Relaxed structures: Sr3Fe on amorphous Al2O3

The learned potential PET-MAD made the oxide and the electrode by melting and quenching. DFT then relaxed the atoms toward forces of 0.1 eV/Å.

A periodic stack of oxide and electrode (Al58Fe7O87Sr20), relaxed in r2SCAN:
172
Lattice="10.5 0 0 0 10.5 0 0 0 26.3532" pbc="T T T"
Al 2.859 5.723 0.083
O 6.232 3.07 0.3
O 9.062 4.378 0.381
Al 0.475 0.377 0.535
O 3.575 3.983 0.534
O 6.328 5.545 0.473
Al 5.856 1.421 0.741
O 4.085 1.141 0.768
O 1.785 9.678 0.772
Al 3.602 9.896 0.875
Al 2.892 2.438 0.958
O 1.13 5.713 0.952
Al 5.787 7.217 0.979
Al 1.059 7.606 0.981
Al 7.376 4.237 1.054
O 4.069 6.643 1.222
O 9.747 7.791 1.215
Al 10.183 5 1.636
O 5.032 9.196 1.671
O 10.484 0.887 2.217
O 6.412 1.004 2.388
O 6.717 7.354 2.473
O 8.2 9.373 2.514
O 1.923 7.732 2.567
O 2.458 2.348 2.693
O 7.58 3.622 2.662
O 9.004 5.796 2.731
Al 6.394 9.704 2.749
Al 3.377 6.666 2.84
Al 8.536 7.542 2.754
O 0.295 3.892 2.881
Al 0.727 2.209 3.181
O 2.738 5.103 3.219
Al 9.382 10.416 3.303
Al 7.026 2.224 3.65
Al 3.393 3.538 3.722
O 5.004 2.817 4.079
Al 8.215 4.665 4.087
Al 1.31 8.274 4.108
O 8.402 1.054 4.157
O 4.423 7.092 4.189
Al 6.27 7.247 4.218
Al 1.013 4.919 4.293
O 6.069 9.175 4.423
O 0.018 9.485 4.396
O 8.176 7.569 4.547
O 6.667 5.513 4.629
O 0.371 1.943 4.904
O 1.073 6.655 4.868
O 2.679 8.89 4.97
O 7.758 3.142 5.073
O 2.236 3.8 5.142
O 9.805 4.777 5.098
Al 9.088 1.96 5.672
O 3.306 1.399 5.783
Al 4.943 2.244 5.765
Al 3.885 7.614 5.874
Al 6.094 9.734 6.127
Al 2.993 10.189 6.117
O 6.068 0.992 6.25
Al 1.716 2.391 6.167
Al 6.105 5.36 6.344
Al 8.365 7.55 6.281
Al 10.453 9.771 6.268
O 9.365 0.515 6.715
O 5.318 3.716 6.729
Al 0.892 6.837 6.665
O 10.063 8.058 6.691
O 4.419 9.226 6.698
Al 9.399 4.703 6.835
O 7.975 5.869 6.948
O 7.235 8.695 6.968
O 2.602 7.063 7.055
O 1.513 10.079 7.077
O 9.129 3.033 7.261
O 0.281 5.505 7.61
Sr 3.22 4.691 7.895
Sr 6.931 2.357 8.25
Sr 0.142 1.5 8.75
Sr 2.749 8.686 9.052
Sr 6.727 7.672 9.218
Sr 0.015 5.706 10.237
Sr 4.911 5.051 11.597
Sr 4.707 0.631 11.659
Sr 9.435 9.226 12.145
Fe 7.853 6.365 12.164
Sr 8.298 3.032 12.377
Fe 6.391 7.901 12.42
Fe 9.747 6.149 13.195
Sr 2.771 7.767 13.306
Sr 1.341 3.708 13.767
Fe 7 5.317 13.77
Fe 5.726 6.997 14.125
Fe 7.98 7.362 14.21
Fe 8.844 5.118 14.693
Sr 6.695 9.952 14.83
Sr 5.522 3.263 15.401
Sr 10.27 7.444 16.144
Sr 6.757 6.525 16.938
Sr 3.046 9.815 17.163
Sr 9.486 3.44 17.381
Sr 2.804 5.614 17.564
O 3.456 7.814 18.671
Al 5.803 3.937 18.841
Sr 7.019 0.346 18.88
O 0.225 2.192 19.231
O 1.575 9.963 19.191
O 6.483 7.196 19.342
O 9.312 9.929 19.566
O 2.022 4.657 19.656
O 4.605 5.254 19.742
Al 4.773 7.132 19.713
Al 0.211 0.5 19.75
O 5.885 2.427 19.783
Al 0.443 6.017 19.857
Al 2.523 8.726 20.113
Al 1 3.337 20.32
O 9.35 6.92 20.285
Al 7.564 6.743 20.67
O 1.664 7.229 20.735
Al 9.345 8.633 20.739
Al 3.457 4.311 20.807
O 4.319 8.386 20.905
O 2.419 2.758 21.172
O 7.1 0.513 21.323
O 0.099 4.563 21.299
Al 5.872 2.016 21.503
O 7.725 8.366 21.489
O 10.235 0.978 21.616
O 2.387 9.826 21.648
O 7.031 5.505 21.693
O 4.672 3.37 21.978
O 4.548 0.798 22.179
Al 8.546 1.31 22.188
O 10.306 8.957 22.157
O 7.434 2.707 22.348
O 3.22 5.374 22.271
Al 4.079 9.445 22.315
Al 2.306 6.857 22.359
Al 3.268 1.997 22.519
Al 7.096 9.631 22.466
Al 0.968 10.348 22.611
Al 7.245 4.388 22.964
Al 10.467 4.957 22.997
O 0.748 6.537 23.236
O 3.244 8.046 23.297
O 1.786 1.241 23.388
O 5.682 9.261 23.415
O 8.233 0.067 23.507
Al 4.219 4.482 23.493
O 8.837 4.738 23.732
Al 10.413 8.069 23.683
O 3.289 3.029 24.062
O 5.918 4.323 24.164
O 1.084 9.331 24.225
O 0.585 3.874 24.358
Al 1.688 2.504 24.594
O 9.132 7.783 24.734
Al 2.589 8.601 24.822
O 8.993 2.167 25.034
O 3.935 5.487 25.018
Al 9.439 3.784 25.106
Al 8.277 0.657 25.175
Al 5.773 9.378 25.186
O 4.026 9.373 25.56
O 6.572 0.413 25.77
Al 5.212 4.446 25.879
O 2.082 7.34 25.893
O 6.808 8.256 26.166
Al 8.706 8.46 26.231
O 9.385 10.201 26.217
O 1.465 1.873 26.295

A periodic stack of oxide and electrode (Al58Fe7O87Sr20), relaxed in r2SCAN:
172
Lattice="10.5 0 0 0 10.5 0 0 0 26.5733" pbc="T T T"
Al 1.224 3.345 0.141
O 5.082 2.498 0.18
O 7.239 4.157 0.236
O 4.391 5.455 0.175
O 0.014 7.414 0.177
Al 6.124 8.671 0.417
O 6.289 10.367 0.378
O 0.73 1.597 0.511
Al 5.571 4.19 0.66
O 7.822 8.1 0.801
Al 2.824 5.346 1.02
Al 6.09 1.352 1.157
O 10.193 3.967 1.205
Al 8.436 3.49 1.267
O 0.724 9.588 1.258
O 2.634 3.635 1.536
O 4.843 8.197 1.456
O 7.798 1.807 1.762
Al 0.663 7.912 1.906
Al 1.085 0.644 1.989
O 1.96 6.584 1.979
O 5.446 4.186 2.462
Al 8.073 7.783 2.503
O 5.04 1.449 2.606
Al 10.005 5.158 2.59
O 9.65 6.956 2.558
O 2.612 1.032 2.745
Al 3.597 2.696 2.706
O 8.34 4.53 2.755
Al 8.447 0.702 3.017
Al 4.96 7.633 3.046
O 10.225 0.812 3.133
O 6.644 6.874 3.084
Al 6.741 5.058 3.335
O 7.977 9.421 3.264
Al 4.072 0.245 3.478
O 0.85 5.03 3.744
O 3.935 6.405 3.801
Al 2.054 6.507 3.815
O 1.198 8.129 3.791
O 4.552 9.112 4.03
O 3.076 3.313 4.354
O 8.262 1.161 4.724
Al 1.443 3.808 4.912
Al 10.226 0.948 4.963
O 4.023 1.03 5.027
O 7.045 5.031 5.051
Al 7.929 9.326 5.105
O 0.082 2.667 5.191
Al 0.715 8.907 5.317
O 9.644 9.745 5.448
O 1.376 0.1 5.462
Al 4.048 6.036 5.611
O 2.271 6.189 5.582
Al 4.206 2.746 5.769
O 8.081 7.738 5.803
Al 4.95 9.052 5.847
O 6.472 9.924 5.887
O 4.662 4.481 6.179
Al 8.027 6.079 6.188
Al 2.837 0.595 6.27
O 5.916 2.38 6.306
Al 7.525 1.476 6.375
O 9.694 5.486 6.368
O 4.761 7.407 6.364
Al 6.51 4.093 6.507
O 1.272 4.214 6.645
O 8.206 3.169 6.744
Al 9.951 3.658 6.694
O 0.78 7.946 6.774
Al 0.905 6.07 6.881
O 3.766 9.79 6.987
O 3.223 2.074 7.142
O 7.042 5.458 7.545
Sr 9.21 8.925 7.938
Sr 5.214 0.802 8.403
Sr 2.78 8.102 8.443
Sr 2.167 3.505 8.792
Sr 8.655 2.366 9.335
Sr 6.254 5.935 9.664
Sr 10.454 6.263 11.29
Sr 0.741 0.02 11.521
Sr 7.601 9.042 12.319
Sr 4.422 0.994 12.476
Sr 7.557 3.338 12.926
Sr 3.197 7.633 13.819
Fe 9.341 0.587 14.102
Fe 10.333 8.875 14.1
Fe 7.266 0.714 14.155
Sr 0.942 3.061 14.256
Fe 1.297 10.242 14.559
Sr 8.263 6.462 15.431
Fe 7.038 9.607 15.417
Fe 9.066 9.438 15.627
Fe 0.053 0.576 15.913
Sr 4.175 0.257 16.242
Sr 8.002 1.969 16.732
Sr 0.882 8.169 17.143
Sr 4.693 5.697 17.983
Sr 0.355 4.114 18.232
Sr 7.352 8.915 18.447
O 8.924 2.945 19.278
Al 7.435 3.998 19.372
O 4.034 7.657 19.476
O 1.314 8.031 19.602
O 5.566 10.236 19.581
O 2.274 5.16 19.656
Al 2.549 6.863 20.015
O 6.116 2.768 20.115
O 1.026 2.603 20.289
Al 9.136 6.56 20.313
Al 4.339 9.225 20.326
O 10.446 0.129 20.43
O 2.818 10.354 20.382
Al 6.336 1.025 20.527
Al 9.695 1.894 20.503
O 8.57 8.284 20.506
Al 1.266 9.477 20.526
O 8.065 0.698 20.576
O 7.762 5.334 20.656
O 3.464 2.808 20.828
Al 2.083 3.965 20.941
Al 2.319 1.462 21.002
Al 8.976 9.815 21.2
O 5.059 5.232 21.444
Al 5.024 3.442 21.466
O 2.675 6.761 21.796
O 10.096 6.513 21.93
O 4.702 8.641 21.959
O 5.626 0.789 22.135
O 9.619 2.544 22.19
Al 6.851 5.232 22.194
O 1.135 8.976 22.225
Al 4.449 6.737 22.424
O 6.723 3.375 22.48
Al 1.133 7.243 22.5
O 1.58 1.197 22.582
O 1.816 3.969 22.723
O 9.342 10.027 22.911
O 6.237 6.729 22.982
O 4.479 3.174 23.239
Al 8.384 3.173 23.326
Al 0.63 10.339 23.346
Al 0.537 2.623 23.433
O 8.247 4.973 23.373
Al 5.13 9.854 23.368
Al 5.852 1.993 23.49
Al 9.557 6.068 23.629
O 6.87 9.45 23.916
Al 3.159 4.081 23.956
O 3.841 5.819 24.027
O 7.577 1.716 24.132
O 0.71 6.654 24.108
Al 6.942 7.706 24.215
Al 8.294 0.078 24.26
O 4.845 0.869 24.446
O 4.121 8.745 24.411
O 10.492 1.188 24.478
O 8.629 7.328 24.626
O 1.249 9.576 24.885
O 2.673 2.931 25.31
Al 4.291 6.834 25.453
Al 2.877 9.271 25.53
Al 3.86 1.596 25.721
O 5.954 7.465 25.654
O 9.155 9.918 25.738
Al 1.233 6.687 25.751
Al 0.311 0.218 25.976
O 2.739 7.535 26.075
Al 9.08 8.188 26.135
O 1.638 5.091 26.29
O 3.112 0.217 26.442

A periodic stack of oxide and electrode (Al58Fe7O87Sr20), relaxed in r2SCAN:
172
Lattice="10.5 0 0 0 10.5 0 0 0 26.5852" pbc="T T T"
O 4.656 2.833 0.109
Al 3.784 1.3 0.166
O 5.769 7.535 0.319
Al 2.086 5.615 0.436
O 5.149 10.443 0.504
Al 9.297 5.455 0.648
Al 4.495 8.808 0.587
Al 9.969 9.808 0.713
Al 6.22 3.239 0.779
O 1.329 9.825 0.782
Al 6.849 0.021 0.933
O 8.642 3.745 0.852
O 0.446 5.118 1.028
O 9.933 1.044 1.107
O 7.139 1.75 1.061
O 2.196 7.242 1.258
O 8.267 6.634 1.394
Al 1.328 1.046 1.485
Al 6.528 6.43 1.538
O 5.771 4.804 1.67
Al 8.78 2.179 1.809
O 3.194 1.266 1.94
O 2.633 4.633 1.953
O 9.706 8.725 2.065
O 4.149 8.827 2.364
O 6.978 9.556 2.468
Al 0.99 4.316 2.579
Al 4.215 4.759 2.607
O 0.816 2.568 2.682
Al 2.901 7.613 2.832
Al 8.194 8.149 2.815
O 0.837 0.075 3.236
O 6.707 7.102 3.191
O 8.219 2.112 3.434
O 4.082 6.36 3.395
Al 5.429 9.589 3.423
Al 3.863 1.793 3.463
Al 0.232 8.978 3.476
O 5.364 0.851 3.788
O 4.513 3.484 3.782
O 0.317 5.082 3.941
Al 1.018 1.53 4.133
O 1.673 8.029 4.053
Al 6.935 1.558 4.431
Al 5.434 6.955 4.41
O 9.213 8.451 4.371
O 2.663 1.617 4.699
O 5.26 8.623 4.891
O 7.487 0.307 5.54
O 10.428 1.539 5.481
Al 5.1 3.958 5.455
O 5.853 5.613 5.462
O 6.51 2.863 5.617
Al 10.363 5.218 5.584
Al 1.752 7.667 5.897
O 8.662 4.786 6.017
Al 9.256 8.14 6.113
Al 9.03 0.673 6.196
O 0.062 6.935 6.208
O 2.691 6.277 6.26
O 3.86 3.662 6.608
O 0.837 4.074 6.601
Al 7.284 5.823 6.575
O 7.729 7.48 6.634
Al 7.739 3.4 6.824
O 1.799 9.187 6.77
O 9.614 9.691 6.943
Sr 3.285 1.207 6.963
Al 0.177 2.493 6.993
Sr 6.191 9.277 7.12
Al 2.578 4.777 7.204
O 8.899 2.175 7.274
O 6.842 4.589 7.764
O 1.038 1.304 7.955
Al 0.72 9.885 8.053
Sr 1.092 6.702 9.436
Sr 5.128 4.838 9.468
Sr 1.501 2.405 10.238
Sr 8.937 9.548 11.11
Sr 2.66 9.326 11.707
Sr 8.939 5.069 12.205
Fe 0.347 7.45 12.494
Sr 5.383 2.204 12.696
Sr 2.536 5.362 13.153
Sr 5.951 7.397 13.517
Fe 0.039 9.25 13.549
Fe 8.973 7.921 14.104
Sr 0.757 1.842 14.282
Fe 0.108 6.652 14.555
Fe 1.536 8.067 14.659
Sr 7.958 0.266 15.289
Sr 3.644 10.159 15.581
Fe 0.414 9.397 15.817
Fe 9.315 8.22 16.111
Sr 8.478 5.087 16.24
Sr 4.446 3.762 16.665
Sr 1.715 6.641 17.432
Sr 6.274 8.166 17.896
O 9.423 5.573 18.428
Al 9.375 7.401 18.456
Sr 0.952 0.437 18.564
Sr 6.427 1.466 19.213
O 4.422 3.696 19.181
O 0.448 7.964 19.175
O 0.008 2.524 19.314
Al 10.202 4.301 19.336
O 1.327 4.966 19.401
Al 5.043 5.42 19.483
O 8.214 7.966 19.897
O 2.942 1.06 20.05
O 8.605 0.603 20.258
Al 3.692 2.611 20.386
O 6.531 5.616 20.547
Al 9.438 2.121 20.634
O 8.883 3.848 20.603
O 3.797 6.034 20.741
Al 1.125 8.085 20.745
Al 3.93 10.193 20.659
Al 2.236 5.231 20.819
O 2.799 8.705 20.796
Al 8.77 9.44 20.835
O 5.158 2.179 21.259
Al 7.141 7.289 21.315
O 2.651 3.6 21.465
O 10.474 9.25 21.528
Al 7.624 4.647 21.567
O 1.339 6.562 21.666
Al 3.845 7.532 21.73
O 5.547 7.893 21.81
O 7.638 9.02 22.095
O 9.735 1.922 22.375
O 8.095 6.164 22.392
O 4.306 10.141 22.481
Al 6.035 9.579 22.722
Al 5.837 2.394 22.83
O 7.194 3.482 22.773
O 6.772 0.874 23.243
Al 2.903 3.567 23.205
Al 0.155 9.275 23.318
O 10.353 4.891 23.402
O 3.241 7.745 23.418
Al 8.492 1.213 23.525
Al 10.4 3.14 23.529
O 2.597 5.239 23.538
Al 1.092 6.231 23.473
O 10.309 7.521 23.611
O 1.568 2.543 23.837
O 4.521 3.233 23.837
Al 8.986 6.295 23.91
O 1.584 10.016 24.023
O 9.237 10.146 23.996
Al 3.699 9.469 24.154
O 5.549 8.958 24.379
O 5.183 6.023 24.6
O 9.132 2.494 24.69
Al 3.387 6.431 24.698
O 7.83 7.51 24.74
Al 1.971 1.073 24.824
O 3.661 0.615 25.02
Al 6.101 7.436 25.062
Al 8.732 8.921 25.212
Al 4.872 4.233 25.335
O 1.622 6.672 25.397
O 8.983 5.336 25.475
Al 8.312 3.716 25.616
O 6.608 3.923 25.75
O 3.344 8.547 25.855
O 3.478 5.136 26.046
O 10.28 8.589 25.982
Al 1.574 8.308 26.402
O 1.923 1.704 26.461
O 8.145 9.828 26.58
